Relaxed structures: I-4 BAsO4(100) on Fm-3m BaSe(100)

3 cells of BAsO4(100) on 4 of BaSe(100), with [001] along [001]; the film is strained by −0.9% and −2.9% in the plane and +1.9% along its normal. The learned potential PET-MAD placed the film on the substrate, for up to three pairs of terminations. DFT then relaxed up to 6 Å on each side of the interface, with the rest of the substrate held and the rest of the film rigid, and the same atoms of each slab alone.

The interface (27 As, 27 B, 24 Ba, 108 O and 24 Se atoms), relaxed in r2SCAN+rVV10:
210
Lattice="4.6734 4.6734 0 -9.3468 9.3468 0 0 0 53.76" pbc="T T F"
Se 0.002 0.005 7.051
Ba -2.334 2.341 7.074
Ba 2.339 2.34 7.074
Se -4.672 4.679 7.051
Se 0.002 4.679 7.051
Ba -7.008 7.014 7.074
Ba -2.334 7.014 7.074
Se -4.672 9.352 7.051
Ba 0.003 0.005 10.303
Se -2.335 2.343 10.309
Se 2.338 2.343 10.309
Ba -4.67 4.679 10.303
Ba 0.003 4.679 10.303
Se -7.008 7.017 10.309
Se -2.335 7.017 10.309
Ba -4.67 9.352 10.303
Se 0 0 13.624
Ba -2.337 2.337 13.624
Ba 2.337 2.337 13.624
Se -4.673 4.673 13.624
Se 0 4.673 13.624
Ba -7.01 7.01 13.624
Ba -2.337 7.01 13.624
Se -4.673 9.347 13.624
Ba 0 0 16.929
Se -2.337 2.337 16.929
Se 2.337 2.337 16.929
Ba -4.673 4.673 16.929
Ba 0 4.673 16.929
Se -7.01 7.01 16.929
Se -2.337 7.01 16.929
Ba -4.673 9.347 16.929
Ba 2.301 2.328 20.183
Ba -2.337 7.011 20.204
Se -0.018 4.595 20.27
Se -4.676 4.689 20.254
Se 4.65 4.663 20.315
Ba 2.282 6.978 20.268
Se -4.765 9.35 20.266
Ba -2.381 11.646 20.279
Se -2.295 7.079 23.347
Se 2.213 6.875 23.443
Se -2.497 11.607 23.481
Ba -4.623 4.712 23.601
Ba -0.197 4.658 23.625
Ba -4.687 9.169 23.567
Ba 4.621 4.678 23.74
Se 2.329 2.364 24.238
O -2.051 4.406 25.825
O -4.838 7.354 25.941
O 0.455 0.886 26.124
O 0.887 3.949 26.416
O -5.039 10.016 26.479
As 1.355 2.205 26.554
O -2.008 7.046 26.637
As -1.814 5.39 27.082
As -4.777 8.435 27.133
B -5.252 11.081 27.357
O -6.385 11.771 27.418
B 0.868 4.752 27.513
B -2.096 7.977 27.623
O -0.26 5.444 27.88
O -3.235 8.643 27.952
O 2.037 5.068 28.198
O -4.186 11.354 28.213
O 0.606 2.336 28.26
O -0.938 8.268 28.304
O -5.865 8.533 28.441
O -2.842 5.408 28.452
O -8.873 9.328 28.601
O -2.749 3.087 28.669
O -5.797 6.21 28.697
B 0.413 1.333 29.21
B -2.829 4.335 29.435
As 2.237 6.272 29.397
B -5.96 7.478 29.431
As -4.045 12.565 29.418
As -0.858 9.454 29.53
O -0.886 1.459 29.989
O -7.224 7.592 30.141
O -4.048 4.497 30.253
O -1.733 4.365 30.408
O -4.897 7.475 30.449
O -7.946 10.615 30.367
O 1.145 6.194 30.68
O -2.028 9.333 30.716
O -5.154 12.447 30.677
O 1.194 3.867 30.929
O -1.921 6.987 30.925
O -5.026 10.109 30.92
As 1.435 2.359 31.645
B 1.072 5.109 31.67
As -1.672 5.489 31.667
B -2.056 8.228 31.689
As -4.792 8.626 31.677
B -5.175 11.36 31.673
O -0.184 5.265 32.407
O -3.3 8.381 32.407
O -6.415 11.496 32.407
O 2.125 5.133 32.681
O -0.991 8.249 32.681
O -4.107 11.364 32.681
O 0.341 2.299 32.94
O -2.774 5.414 32.94
O -5.89 8.53 32.94
O -2.678 3.093 33.178
O -5.794 6.208 33.178
O -8.91 9.324 33.178
B 0.29 1.222 33.932
B -2.826 4.338 33.932
As 2.217 6.269 33.928
B -5.942 7.453 33.932
As -0.898 9.385 33.928
As -4.014 12.501 33.928
O -0.963 1.371 34.674
O -4.079 4.486 34.674
O -7.194 7.602 34.674
O -1.77 4.354 34.948
O -4.886 7.47 34.948
O -8.001 10.585 34.948
O 1.12 6.193 35.207
O -1.995 9.309 35.207
O -5.111 12.424 35.207
O 1.216 3.872 35.445
O -1.899 6.987 35.445
O -5.015 10.103 35.445
As 1.439 2.375 36.194
B 1.068 5.117 36.199
As -1.677 5.491 36.194
B -2.047 8.232 36.199
As -4.793 8.606 36.194
B -5.163 11.348 36.199
O -0.184 5.265 36.941
O -3.3 8.381 36.941
O -6.415 11.496 36.941
O 2.125 5.133 37.214
O -0.991 8.249 37.214
O -4.107 11.364 37.214
O 0.341 2.299 37.474
O -2.774 5.414 37.474
O -5.89 8.53 37.474
O -2.678 3.093 37.711
O -5.794 6.208 37.711
O -8.91 9.324 37.711
B 0.29 1.222 38.466
B -2.826 4.338 38.466
As 2.217 6.269 38.461
B -5.942 7.453 38.466
As -0.898 9.385 38.461
As -4.014 12.501 38.461
O -0.963 1.371 39.208
O -4.079 4.486 39.208
O -7.194 7.602 39.208
O -1.77 4.354 39.481
O -4.886 7.47 39.481
O -8.001 10.585 39.481
O 1.12 6.193 39.74
O -1.995 9.309 39.74
O -5.111 12.424 39.74
O 1.216 3.872 39.978
O -1.899 6.987 39.978
O -5.015 10.103 39.978
As 1.439 2.375 40.727
B 1.068 5.117 40.732
As -1.677 5.491 40.727
B -2.047 8.232 40.732
As -4.793 8.606 40.727
B -5.163 11.348 40.732
O -0.18 5.254 41.469
O -3.296 8.37 41.469
O -6.412 11.485 41.469
O 2.144 5.135 41.737
O -0.971 8.251 41.737
O -4.087 11.366 41.737
O 0.317 2.304 41.987
O -2.799 5.419 41.987
O -5.914 8.535 41.987
O -2.654 3.104 42.275
O -5.77 6.22 42.275
O -8.885 9.335 42.275
B 0.323 1.251 43.019
B -2.792 4.366 43.019
As 2.255 6.269 42.974
B -5.908 7.482 43.019
As -0.861 9.385 42.974
As -3.976 12.501 42.974
O -0.95 1.358 43.746
O -4.065 4.474 43.746
O -7.181 7.59 43.746
O -1.734 4.467 43.997
O -4.85 7.583 43.997
O -7.965 10.698 43.997
O 1.074 6.156 44.208
O -2.042 9.272 44.208
O -5.157 12.387 44.208
O 1.476 3.904 44.742
O -1.639 7.019 44.742
O -4.755 10.135 44.742
B 0.782 5.04 44.976
B -2.333 8.155 44.976
B -5.449 11.271 44.976
As 1.281 2.29 45.44
As -1.835 5.406 45.44
As -4.95 8.522 45.44
O -0.187 5.156 45.936
O -3.303 8.272 45.936
O -6.419 11.388 45.936
O 0.126 2.084 46.522
O -2.989 5.2 46.522
O -6.105 8.315 46.522

The strained slab of I-4 BAsO4(100) alone (27 As, 27 B and 108 O atoms), relaxed in r2SCAN+rVV10:
162
Lattice="4.6734 4.6734 0 -9.3468 9.3468 0 0 0 34.56" pbc="T T F"
O -2.02 4.153 6.967
O -5.135 7.269 6.967
O -8.251 10.384 6.967
O 1.011 3.823 7.561
O -2.105 6.939 7.561
O -5.22 10.054 7.561
As 1.295 2.186 8.053
As -1.821 5.302 8.053
As -4.936 8.417 8.053
B 0.907 4.792 8.518
B -2.208 7.907 8.518
B -5.324 11.023 8.518
O -0.215 5.507 8.769
O -3.33 8.622 8.769
O -6.446 11.738 8.769
O 2.035 5.069 9.287
O -1.081 8.185 9.287
O -4.196 11.3 9.287
O 0.343 2.264 9.495
O -2.773 5.379 9.495
O -5.888 8.495 9.495
O -2.76 3.044 9.738
O -5.876 6.159 9.738
O -8.991 9.274 9.738
B 0.245 1.204 10.46
B -2.87 4.319 10.46
As 2.152 6.253 10.512
B -5.986 7.435 10.46
As -0.964 9.368 10.512
As -4.08 12.483 10.512
O -1.017 1.339 11.213
O -4.133 4.454 11.214
O -7.248 7.57 11.214
O -1.819 4.308 11.502
O -4.934 7.424 11.503
O -8.05 10.539 11.502
O 1.028 6.151 11.759
O -2.087 9.266 11.759
O -5.203 12.382 11.759
O 1.129 3.822 12.007
O -1.987 6.937 12.006
O -5.102 10.053 12.006
As 1.37 2.327 12.746
As -1.746 5.442 12.746
As -4.861 8.558 12.746
B 0.993 5.069 12.755
B -2.123 8.184 12.755
B -5.238 11.3 12.755
O -0.253 5.221 13.489
O -3.369 8.337 13.489
O -6.484 11.452 13.489
O 2.056 5.089 13.762
O -1.06 8.205 13.762
O -4.176 11.32 13.762
O 0.272 2.254 14.022
O -2.843 5.37 14.022
O -5.959 8.486 14.022
O -2.748 3.049 14.259
O -5.863 6.164 14.259
O -8.979 9.28 14.259
B 0.22 1.178 15.014
B -2.895 4.293 15.014
As 2.148 6.225 15.009
B -6.011 7.409 15.014
As -0.967 9.341 15.009
As -4.083 12.457 15.009
O -1.032 1.327 15.756
O -4.148 4.442 15.756
O -7.263 7.558 15.756
O -1.839 4.31 16.029
O -4.955 7.426 16.029
O -8.07 10.541 16.029
O 1.051 6.149 16.288
O -2.065 9.265 16.288
O -5.18 12.38 16.288
O 1.147 3.828 16.526
O -1.969 6.943 16.526
O -5.084 10.059 16.526
As 1.37 2.331 17.276
B 0.999 5.072 17.28
As -1.746 5.447 17.276
B -2.116 8.188 17.28
As -4.862 8.562 17.276
B -5.232 11.304 17.28
O -0.253 5.221 18.022
O -3.369 8.337 18.022
O -6.484 11.452 18.022
O 2.056 5.089 18.296
O -1.06 8.205 18.296
O -4.176 11.32 18.296
O 0.272 2.254 18.555
O -2.843 5.37 18.555
O -5.959 8.486 18.555
O -2.748 3.049 18.793
O -5.863 6.164 18.793
O -8.979 9.28 18.793
B 0.22 1.178 19.547
B -2.895 4.293 19.547
As 2.148 6.225 19.542
B -6.011 7.409 19.547
As -0.967 9.341 19.542
As -4.083 12.457 19.542
O -1.032 1.327 20.289
O -4.148 4.442 20.289
O -7.263 7.558 20.289
O -1.839 4.31 20.562
O -4.955 7.426 20.562
O -8.07 10.541 20.562
O 1.051 6.149 20.822
O -2.065 9.265 20.822
O -5.18 12.38 20.822
O 1.147 3.828 21.06
O -1.969 6.943 21.06
O -5.084 10.059 21.06
As 1.37 2.331 21.809
B 0.999 5.072 21.814
As -1.746 5.447 21.809
B -2.116 8.188 21.814
As -4.862 8.562 21.809
B -5.232 11.304 21.814
O -0.249 5.21 22.55
O -3.365 8.325 22.55
O -6.481 11.441 22.55
O 2.075 5.091 22.819
O -1.041 8.207 22.819
O -4.156 11.322 22.819
O 0.248 2.26 23.069
O -2.868 5.375 23.069
O -5.983 8.491 23.069
O -2.723 3.06 23.356
O -5.839 6.175 23.356
O -8.954 9.291 23.356
B 0.254 1.206 24.1
B -2.861 4.322 24.1
As 2.186 6.225 24.056
B -5.977 7.438 24.1
As -0.93 9.341 24.056
As -4.045 12.457 24.056
O -1.019 1.314 24.827
O -4.134 4.43 24.827
O -7.25 7.546 24.827
O -1.803 4.423 25.078
O -4.919 7.539 25.078
O -8.034 10.654 25.078
O 1.005 6.112 25.289
O -2.111 9.228 25.289
O -5.227 12.343 25.289
O 1.407 3.859 25.823
O -1.708 6.975 25.823
O -4.824 10.091 25.823
B 0.713 4.995 26.058
B -2.402 8.111 26.058
B -5.518 11.227 26.058
As 1.212 2.246 26.521
As -1.904 5.362 26.521
As -5.02 8.477 26.521
O -0.257 5.112 27.017
O -3.372 8.228 27.017
O -6.488 11.344 27.017
O 0.057 2.04 27.603
O -3.058 5.156 27.603
O -6.174 8.271 27.603
